Relaxed crystal structures

TaNF (Pmmn), relaxed in r2SCAN+rVV10:
{"group": "Pmmn", "origin": 1, "cell": {"a": 4.163, "b": 3.153, "c": 5.747}, "sites": [["Ta", "2b", 0, 0.5, 0.1153], ["N", "2a", 0, 0, 0.8758], ["F", "2a", 0, 0, 0.361]]}

RbTa2O2Cl4 (Pmm2), relaxed in r2SCAN+rVV10:
{"group": "Pmm2", "cell": {"a": 3.872, "b": 7.732, "c": 6.639}, "sites": [["Ta", "1a", 0, 0, 0.21], ["Ta", "1a", 0, 0, 0.7899], ["O", "1c", 0.5, 0, 0.2246], ["O", "1c", 0.5, 0, 0.7756], ["Cl", "2g", 0, 0.263, -0.002], ["Cl", "2g", 0, 0.2225, 0.501], ["Rb", "1d", 0.5, 0.5, 0.289]]}

TaNCl (P21/m), relaxed in r2SCAN:
{"group": "P2_1/m", "cell": {"a": 8.445, "b": 3.298, "c": 8.888, "beta": 117.91}, "sites": [["Ta", "2e", 0.0735, 0.25, 0.4188], ["Ta", "2e", 0.5957, 0.25, 0.4129], ["N", "2e", 0.348, 0.25, 0.4406], ["N", "2e", 0.822, 0.25, 0.3995], ["Cl", "2e", 0.0241, 0.25, 0.8193], ["Cl", "2e", 0.5531, 0.25, 0.8307]]}
